Relaxed structures: Fm-3m YB12(111) on P63/mmc SrAgP(10-10)

3 cells of YB12(111) on 2 of SrAgP(10-10), with [11-2] along [1-210]; the film is strained by +3.9% and −4.2% in the plane and +0.2% along its normal. The learned potential PET-MAD placed the film on the substrate, for up to three pairs of terminations. DFT then relaxed up to 6 Å on each side of the interface, with the rest of the substrate held and the rest of the film rigid, and the same atoms of each slab alone.

The interface (24 Ag, 108 B, 24 P, 24 Sr and 9 Y atoms), relaxed in r2SCAN+rVV10:
189
Lattice="-8.7879 0 0 -4.394 -8.2512 0 0 0 50.4" pbc="T T F"
Ag -6.59 -2.065 6.95
Ag -2.196 -2.065 6.95
P -8.787 -2.067 7.932
P -4.393 -2.067 7.932
Sr -10.981 -8.244 9.263
Sr -6.587 -8.244 9.263
Sr -10.984 -4.131 9.261
Sr -6.59 -4.131 9.261
P -8.789 -6.187 10.362
P -4.394 -6.187 10.362
Ag -8.79 -2.065 10.463
Ag -4.396 -2.065 10.463
Ag -10.983 -6.189 11.725
Ag -6.589 -6.189 11.725
P -6.593 -2.06 11.725
P -2.199 -2.06 11.725
Sr -8.788 -4.126 12.99
Sr -4.394 -4.126 12.99
Sr -4.394 0 12.99
Sr 0 0 12.99
P -10.985 -6.188 14.258
P -6.591 -6.188 14.258
Ag -6.591 -2.063 14.258
Ag -2.197 -2.063 14.258
Ag -8.788 -6.188 15.527
Ag -4.394 -6.188 15.527
P -8.788 -2.063 15.527
P -4.394 -2.063 15.527
Sr -6.591 -4.126 16.795
Sr -2.197 -4.126 16.795
Sr -6.591 0 16.795
Sr -2.197 0 16.795
P -8.788 -6.188 18.064
P -4.394 -6.188 18.064
Ag -8.788 -2.063 18.064
Ag -4.394 -2.063 18.064
Ag -10.985 -6.188 19.332
Ag -6.591 -6.188 19.332
P -6.591 -2.063 19.332
P -2.197 -2.063 19.332
Sr -8.788 -4.126 20.6
Sr -4.394 -4.126 20.6
Sr -4.394 0 20.6
Sr 0 0 20.6
P -10.985 -6.188 21.869
P -6.591 -6.188 21.869
Ag -6.591 -2.063 21.869
Ag -2.197 -2.063 21.869
Ag -8.788 -6.188 23.137
Ag -4.394 -6.188 23.137
P -8.788 -2.063 23.137
P -4.394 -2.063 23.137
Sr -6.591 -4.126 24.406
Sr -2.197 -4.126 24.406
Sr -6.591 0 24.406
Sr -2.197 0 24.406
P -8.801 -6.152 25.575
P -4.437 -6.188 25.635
Ag -4.394 -2.013 25.772
Ag -8.777 -1.91 25.78
Ag -11.031 -6.251 26.715
Ag -6.675 -6.363 26.78
P -2.205 -2.212 26.99
P -6.565 -2.14 27.012
Sr -8.761 -4.067 28.01
Sr -4.551 -4.243 28.186
P -10.392 -6.686 28.945
Sr -3.973 -0.588 28.974
P -6.542 -6.336 29.161
Sr -8.589 -0.105 29.488
Ag -8.57 -5.862 30.471
Ag -11.506 -5.402 30.517
B -8.52 -3.701 31.949
B -8.536 -1.995 31.88
B -2.8 -2.026 31.95
B -4.241 -6.461 31.964
B -4.278 -4.726 31.956
B -7.15 -0.954 31.972
B -4.13 -0.969 31.956
B -8.562 -7.559 32.071
B -11.576 -7.526 32.085
B -7.19 -4.742 32.106
B -2.776 -3.693 32.087
B -5.673 -7.421 32.209
B -7.175 -6.508 32.152
B -5.693 -3.796 32.214
B -5.656 -1.929 32.207
B -1.232 -1.04 32.174
B -10.063 -6.605 32.34
B -10.058 -4.58 32.33
B -4.099 -7.405 33.512
B -8.523 -4.622 33.525
B -4.095 -3.816 33.501
B -4.133 -1.892 33.505
B -8.496 -1.084 33.478
B -8.511 -6.578 33.565
B -1.144 -0.125 33.636
B -9.912 -5.592 33.685
B -5.547 -2.867 33.651
Y -6.009 -5.59 34.238
Y -1.668 -2.823 34.268
Y -6.045 -0.131 34.274
B -8.024 -7.447 34.997
B -3.635 -6.525 34.982
B -10.931 -5.604 35.004
B -3.64 -4.691 34.978
B -8.036 -3.76 34.984
B -6.538 -2.854 34.994
B -8.035 -1.936 34.968
B -3.64 -1.023 34.977
B -2.134 -0.111 34.987
B -11.962 -7.478 36.439
B -9.06 -7.44 36.449
B -6.08 -7.437 36.425
B -10.477 -6.513 36.425
B -7.571 -6.483 36.439
B -10.473 -4.687 36.425
B -7.568 -4.727 36.439
B -4.666 -4.69 36.449
B -6.083 -3.762 36.425
B -3.177 -3.732 36.439
B -3.174 -1.977 36.439
B -9.06 -1.939 36.449
B -6.08 -1.937 36.425
B -7.571 -0.982 36.439
B -1.689 -1.012 36.425
B -4.66 -6.515 36.452
B -9.054 -3.764 36.452
B -4.66 -1.014 36.452
B -7.078 -7.428 37.896
B -11.479 -6.531 37.895
B -4.187 -5.597 37.906
B -2.684 -4.678 37.896
B -7.085 -3.78 37.895
B -8.581 -2.847 37.906
B -7.078 -1.928 37.896
B -2.692 -1.03 37.895
B -4.187 -0.096 37.906
Y -9.033 -5.602 38.605
Y -4.639 -2.852 38.605
Y -0.245 -0.101 38.605
B -11.011 -7.428 39.3
B -6.605 -6.53 39.302
B -5.119 -5.594 39.285
B -6.617 -4.678 39.3
B -2.211 -3.78 39.302
B -9.513 -2.843 39.285
B -2.223 -1.928 39.3
B -6.605 -1.029 39.302
B -5.119 -0.093 39.285
B -12.043 -7.436 40.747
B -9.062 -7.436 40.741
B -4.677 -6.519 40.73
B -7.649 -4.686 40.747
B -4.668 -4.685 40.741
B -9.071 -3.769 40.73
B -9.062 -1.935 40.741
B -3.255 -1.935 40.747
B -4.677 -1.018 40.73
B -6.164 -7.481 40.758
B -10.559 -6.483 40.76
B -7.64 -6.52 40.758
B -10.558 -4.731 40.758
B -3.246 -3.77 40.758
B -6.165 -3.733 40.76
B -6.164 -1.98 40.758
B -7.64 -1.019 40.758
B -1.772 -0.982 40.76
B -10.091 -7.462 42.208
B -5.713 -6.493 42.2
B -7.172 -5.588 42.205
B -5.697 -4.712 42.208
B -10.107 -3.743 42.2
B -2.778 -2.837 42.205
B -1.303 -1.961 42.208
B -5.713 -0.992 42.2
B -7.172 -0.087 42.205
Y -3.259 -5.604 42.902
Y -7.652 -2.853 42.902
Y -3.259 -0.103 42.902
B -5.191 -7.541 43.403
B -9.574 -6.413 43.412
B -9.585 -4.79 43.403
B -5.18 -3.663 43.412
B -5.191 -2.04 43.403
B -0.786 -0.913 43.412
B -8.22 -5.593 43.457
B -3.826 -2.843 43.457
B -8.22 -0.093 43.457

The strained slab of Fm-3m YB12(111) alone (108 B and 9 Y atoms), relaxed in r2SCAN+rVV10:
117
Lattice="-8.7879 0 0 -4.394 -8.2512 0 0 0 25.6" pbc="T T F"
B -8.469 -1.925 7.041
B -11.912 -7.706 7.087
B -4.021 -6.382 7.134
B -4.098 -4.661 7.091
B -2.672 -3.67 7.1
B -8.449 -3.623 7.096
B -7.006 -0.986 7.118
B -4.097 -1.027 7.09
B -8.133 -7.68 7.247
B -7.093 -6.394 7.176
B -7.109 -4.739 7.191
B -2.67 -1.994 7.162
B -11.347 -5.377 7.258
B -5.627 -7.373 7.388
B -9.953 -4.434 7.448
B -5.588 -3.811 7.405
B -5.571 -1.895 7.38
B -1.181 -1.055 7.411
B -8.45 -6.549 8.613
B -9.973 -5.723 8.592
B -8.557 -4.655 8.577
B -8.511 -1.029 8.646
B -4.13 -7.38 8.709
B -4.114 -3.756 8.717
B -4.105 -1.901 8.678
B -5.562 -2.832 8.793
B -1.146 -0.086 8.802
Y -6.045 -5.587 9.445
Y -6.01 -0.103 9.357
Y -1.656 -2.776 9.456
B -8.004 -7.415 10.111
B -3.628 -6.504 10.121
B -10.896 -5.632 10.069
B -3.588 -4.67 10.109
B -8.064 -3.754 10.091
B -6.554 -2.854 10.124
B -8.03 -1.917 10.1
B -3.635 -0.992 10.119
B -2.14 -0.092 10.131
B -6.069 -7.423 11.55
B -10.467 -6.498 11.55
B -10.463 -4.672 11.55
B -6.073 -3.747 11.55
B -6.069 -1.922 11.55
B -1.679 -0.997 11.55
B -11.951 -7.463 11.564
B -9.05 -7.425 11.574
B -7.561 -6.468 11.563
B -4.649 -6.5 11.577
B -7.558 -4.712 11.564
B -4.656 -4.675 11.574
B -9.043 -3.749 11.577
B -3.167 -3.717 11.563
B -3.163 -1.962 11.564
B -9.05 -1.924 11.574
B -7.561 -0.967 11.563
B -4.649 -0.999 11.577
B -7.068 -7.414 13.021
B -11.469 -6.516 13.02
B -4.177 -5.582 13.031
B -2.674 -4.663 13.021
B -7.075 -3.766 13.02
B -8.571 -2.832 13.031
B -7.068 -1.913 13.021
B -2.681 -1.015 13.02
B -4.177 -0.081 13.031
Y -9.023 -5.587 13.73
Y -4.629 -2.837 13.73
Y -0.235 -0.086 13.73
B -11 -7.414 14.424
B -6.595 -6.515 14.427
B -5.109 -5.579 14.409
B -6.606 -4.663 14.424
B -2.201 -3.765 14.427
B -9.503 -2.829 14.409
B -2.212 -1.913 14.424
B -6.595 -1.015 14.427
B -5.109 -0.078 14.409
B -6.154 -7.466 15.882
B -12.033 -7.421 15.872
B -9.052 -7.421 15.865
B -10.549 -6.468 15.884
B -7.629 -6.505 15.883
B -4.667 -6.504 15.855
B -10.548 -4.716 15.882
B -7.639 -4.671 15.872
B -4.658 -4.671 15.865
B -9.061 -3.754 15.855
B -3.235 -3.755 15.883
B -6.155 -3.718 15.884
B -6.154 -1.966 15.882
B -9.052 -1.92 15.865
B -3.245 -1.92 15.872
B -7.629 -1.004 15.883
B -4.667 -1.004 15.855
B -1.761 -0.967 15.884
B -10.08 -7.447 17.332
B -5.702 -6.478 17.325
B -7.161 -5.573 17.329
B -5.686 -4.697 17.332
B -10.097 -3.728 17.325
B -2.767 -2.822 17.329
B -1.292 -1.947 17.332
B -5.703 -0.978 17.325
B -7.161 -0.072 17.329
Y -3.248 -5.589 18.027
Y -7.642 -2.839 18.027
Y -3.248 -0.088 18.027
B -5.18 -7.526 18.528
B -9.563 -6.399 18.536
B -9.574 -4.776 18.528
B -5.169 -3.648 18.536
B -5.18 -2.025 18.528
B -0.775 -0.898 18.536
B -8.21 -5.579 18.581
B -3.816 -2.828 18.581
B -8.21 -0.078 18.581

The interface (24 Ag, 108 B, 24 P, 24 Sr and 9 Y atoms), relaxed in r2SCAN+rVV10:
189
Lattice="-8.7879 0 0 -4.394 -8.2512 0 0 0 50.4" pbc="T T F"
Ag -6.59 -2.065 6.686
Ag -2.196 -2.065 6.686
P -8.787 -2.067 7.668
P -4.393 -2.067 7.668
Sr -10.981 -8.244 8.999
Sr -6.587 -8.244 8.999
Sr -10.984 -4.131 8.997
Sr -6.59 -4.131 8.997
P -8.789 -6.187 10.098
P -4.394 -6.187 10.098
Ag -8.79 -2.065 10.199
Ag -4.396 -2.065 10.199
Ag -10.983 -6.189 11.461
Ag -6.589 -6.189 11.461
P -6.593 -2.06 11.461
P -2.199 -2.06 11.461
Sr -8.788 -4.126 12.726
Sr -4.394 -4.126 12.726
Sr -4.394 0 12.726
Sr 0 0 12.726
P -10.985 -6.188 13.994
P -6.591 -6.188 13.994
Ag -6.591 -2.063 13.994
Ag -2.197 -2.063 13.994
Ag -8.788 -6.188 15.262
Ag -4.394 -6.188 15.262
P -8.788 -2.063 15.262
P -4.394 -2.063 15.262
Sr -6.591 -4.126 16.531
Sr -2.197 -4.126 16.531
Sr -6.591 0 16.531
Sr -2.197 0 16.531
P -8.788 -6.188 17.799
P -4.394 -6.188 17.799
Ag -8.788 -2.063 17.799
Ag -4.394 -2.063 17.799
Ag -10.985 -6.188 19.068
Ag -6.591 -6.188 19.068
P -6.591 -2.063 19.068
P -2.197 -2.063 19.068
Sr -8.788 -4.126 20.336
Sr -4.394 -4.126 20.336
Sr -4.394 0 20.336
Sr 0 0 20.336
P -10.985 -6.188 21.605
P -6.591 -6.188 21.605
Ag -6.591 -2.063 21.605
Ag -2.197 -2.063 21.605
Ag -8.788 -6.188 22.873
Ag -4.394 -6.188 22.873
P -8.788 -2.063 22.873
P -4.394 -2.063 22.873
Sr -6.591 -4.126 24.142
Sr -2.197 -4.126 24.142
Sr -6.591 0 24.142
Sr -2.197 0 24.142
P -8.765 -6.191 25.396
P -4.371 -6.189 25.396
Ag -8.78 -2.065 25.393
Ag -4.384 -2.066 25.433
Ag -10.96 -6.189 26.603
Ag -6.566 -6.186 26.603
P -6.575 -2.066 26.739
P -2.18 -2.066 26.741
Sr -8.753 -4.078 27.877
Sr -8.755 -0.052 27.871
Sr -4.356 -4.102 28.013
Sr -4.359 -0.028 27.996
P -10.938 -6.202 29.085
P -6.542 -6.178 29.084
Ag -4.367 -6.397 30.269
Ag -8.76 -6.013 30.261
B -4.915 -7.626 32.134
B -9.309 -4.808 32.134
B -4.899 -2.09 32.141
B -3.527 -2.911 32.243
B -3.523 -1.281 32.236
B -12.281 -6.802 32.283
B -7.892 -5.645 32.29
B -7.935 -4.012 32.304
B -7.939 -0.183 32.307
Y -9.854 -7.617 32.731
Y -5.463 -4.824 32.733
Y -9.855 -2.096 32.76
B -5.935 -7.604 33.417
B -10.329 -4.837 33.415
B -5.937 -2.091 33.415
B -7.375 -6.679 33.497
B -11.762 -5.77 33.498
B -3.009 -3.948 33.474
B -7.384 -2.999 33.509
B -7.395 -1.2 33.509
B -3.005 -0.247 33.473
B -8.492 -6.702 34.896
B -5.518 -6.656 34.855
B -9.914 -5.78 34.856
B -4.093 -5.736 34.892
B -9.903 -3.914 34.873
B -4.095 -3.945 34.898
B -8.486 -2.985 34.913
B -5.514 -3.024 34.869
B -2.61 -2.981 34.946
B -8.489 -1.197 34.918
B -5.51 -1.163 34.872
B -2.611 -1.209 34.944
B -1.117 -0.269 34.878
B -4.09 -0.241 34.898
B -11.404 -6.715 34.973
B -7.01 -5.73 34.972
B -7.007 -3.96 34.969
B -7.003 -0.232 34.968
B -7.992 -7.587 36.368
B -6.466 -6.682 36.38
B -10.869 -5.76 36.38
B -3.599 -4.84 36.367
B -10.867 -3.926 36.377
B -6.476 -3.01 36.384
B -7.987 -2.088 36.378
B -6.467 -1.181 36.384
B -2.088 -0.263 36.377
Y -4.057 -7.593 37.076
Y -8.451 -4.843 37.076
Y -4.057 -2.093 37.076
B -8.905 -7.59 37.776
B -10.407 -6.669 37.784
B -6.004 -5.774 37.785
B -4.511 -4.839 37.776
B -6.013 -3.918 37.784
B -1.61 -3.023 37.785
B -8.905 -2.089 37.776
B -1.619 -1.168 37.784
B -6.004 -0.273 37.785
B -8.427 -6.678 39.23
B -5.521 -6.718 39.243
B -4.036 -5.754 39.229
B -9.918 -5.723 39.243
B -9.915 -3.968 39.243
B -4.033 -3.928 39.23
B -8.431 -3.003 39.229
B -5.524 -2.973 39.243
B -8.427 -1.177 39.23
B -5.521 -1.218 39.243
B -4.037 -0.253 39.229
B -1.13 -0.223 39.243
B -11.408 -6.681 39.253
B -7.007 -5.756 39.256
B -7.014 -3.93 39.253
B -2.613 -3.005 39.256
B -2.62 -1.18 39.253
B -7.007 -0.255 39.256
B -10.95 -7.589 40.69
B -9.454 -6.678 40.7
B -5.062 -5.755 40.7
B -6.556 -4.839 40.69
B -5.061 -3.928 40.7
B -9.456 -3.005 40.7
B -2.162 -2.088 40.69
B -0.667 -1.177 40.7
B -5.062 -0.254 40.7
Y -7.028 -7.59 41.362
Y -2.634 -4.84 41.362
Y -7.028 -2.09 41.362
B -11.918 -7.592 42.046
B -7.524 -4.841 42.046
B -3.13 -2.091 42.046
B -4.572 -6.641 42.138
B -8.967 -5.793 42.14
B -8.965 -3.891 42.138
B -4.573 -3.043 42.14
B -4.572 -1.14 42.138
B -0.179 -0.292 42.14
B -11.831 -6.575 43.417
B -7.436 -5.855 43.42
B -7.437 -3.825 43.417
B -3.042 -3.104 43.42
B -3.043 -1.075 43.417
B -7.436 -0.354 43.42
B -5.886 -6.725 43.542
B -10.28 -5.705 43.539
B -10.281 -3.975 43.542
B -5.886 -2.955 43.539
B -5.886 -1.224 43.542
B -1.492 -0.204 43.539
B -8.896 -6.721 43.731
B -4.501 -5.713 43.733
B -4.502 -3.97 43.731
B -8.895 -2.962 43.733
B -8.896 -1.22 43.731
B -4.501 -0.212 43.733

The strained slab of Fm-3m YB12(111) alone (108 B and 9 Y atoms), relaxed in r2SCAN+rVV10:
117
Lattice="-8.7879 0 0 -4.394 -8.2512 0 0 0 25.6" pbc="T T F"
B -4.839 -7.603 7.023
B -9.233 -4.852 7.024
B -4.839 -2.101 7.024
B -12.258 -6.8 7.093
B -7.867 -5.664 7.095
B -7.864 -4.05 7.093
B -3.474 -2.913 7.096
B -3.47 -1.299 7.093
B -7.868 -0.163 7.096
Y -9.804 -7.605 7.553
Y -5.41 -4.855 7.553
Y -9.804 -2.105 7.553
B -5.895 -7.603 8.257
B -7.351 -6.703 8.303
B -11.74 -5.761 8.305
B -10.289 -4.853 8.257
B -2.957 -3.953 8.303
B -7.345 -3.011 8.305
B -5.895 -2.102 8.257
B -7.352 -1.203 8.303
B -2.952 -0.261 8.305
B -8.434 -6.706 9.727
B -5.457 -6.672 9.705
B -9.853 -5.784 9.703
B -4.036 -5.751 9.73
B -4.04 -3.955 9.727
B -9.851 -3.922 9.705
B -8.429 -3 9.73
B -5.459 -3.033 9.703
B -8.434 -1.205 9.727
B -5.456 -1.171 9.705
B -4.036 -0.25 9.73
B -1.065 -0.283 9.703
B -11.341 -6.72 9.767
B -6.945 -5.742 9.768
B -6.947 -3.97 9.767
B -2.551 -2.991 9.768
B -2.553 -1.219 9.767
B -6.945 -0.241 9.768
B -7.949 -7.596 11.195
B -6.433 -6.685 11.201
B -10.835 -5.772 11.199
B -3.556 -4.846 11.195
B -10.827 -3.935 11.201
B -6.442 -3.022 11.199
B -7.949 -2.094 11.195
B -6.433 -1.185 11.201
B -2.048 -0.271 11.199
Y -12.81 -7.601 11.896
Y -8.416 -4.851 11.896
Y -4.022 -2.101 11.896
B -8.869 -7.598 12.597
B -10.371 -6.677 12.605
B -5.968 -5.782 12.606
B -4.475 -4.847 12.597
B -5.977 -3.926 12.605
B -10.362 -3.031 12.606
B -8.869 -2.097 12.597
B -1.584 -1.176 12.605
B -5.968 -0.281 12.606
B -11.372 -6.689 14.074
B -8.391 -6.686 14.05
B -5.486 -6.726 14.064
B -6.972 -5.764 14.077
B -4.001 -5.762 14.05
B -9.883 -5.731 14.064
B -9.88 -3.976 14.064
B -6.978 -3.938 14.074
B -3.997 -3.936 14.05
B -8.395 -3.011 14.05
B -5.489 -2.981 14.064
B -2.578 -3.013 14.077
B -8.391 -1.185 14.05
B -5.486 -1.226 14.064
B -2.584 -1.188 14.074
B -6.972 -0.263 14.077
B -4.001 -0.261 14.05
B -1.095 -0.231 14.064
B -10.915 -7.597 15.511
B -9.419 -6.686 15.521
B -5.026 -5.763 15.52
B -6.521 -4.847 15.511
B -5.025 -3.936 15.521
B -9.42 -3.013 15.52
B -2.127 -2.096 15.511
B -0.631 -1.185 15.521
B -5.026 -0.262 15.52
Y -6.992 -7.598 16.183
Y -2.598 -4.848 16.183
Y -6.992 -2.098 16.183
B -11.882 -7.6 16.867
B -7.488 -4.849 16.867
B -3.094 -2.099 16.867
B -4.536 -6.649 16.959
B -8.931 -5.801 16.961
B -8.93 -3.899 16.959
B -4.537 -3.051 16.961
B -4.536 -1.148 16.959
B -8.931 -0.3 16.961
B -11.795 -6.583 18.238
B -7.4 -5.863 18.241
B -7.401 -3.833 18.238
B -3.006 -3.112 18.241
B -3.008 -1.083 18.238
B -7.4 -0.362 18.241
B -5.851 -6.733 18.363
B -10.244 -5.713 18.36
B -10.245 -3.983 18.363
B -5.85 -2.963 18.36
B -5.851 -1.232 18.363
B -1.456 -0.212 18.36
B -8.861 -6.729 18.552
B -4.465 -5.721 18.554
B -4.467 -3.978 18.552
B -8.859 -2.97 18.554
B -8.861 -1.228 18.552
B -4.465 -0.22 18.554
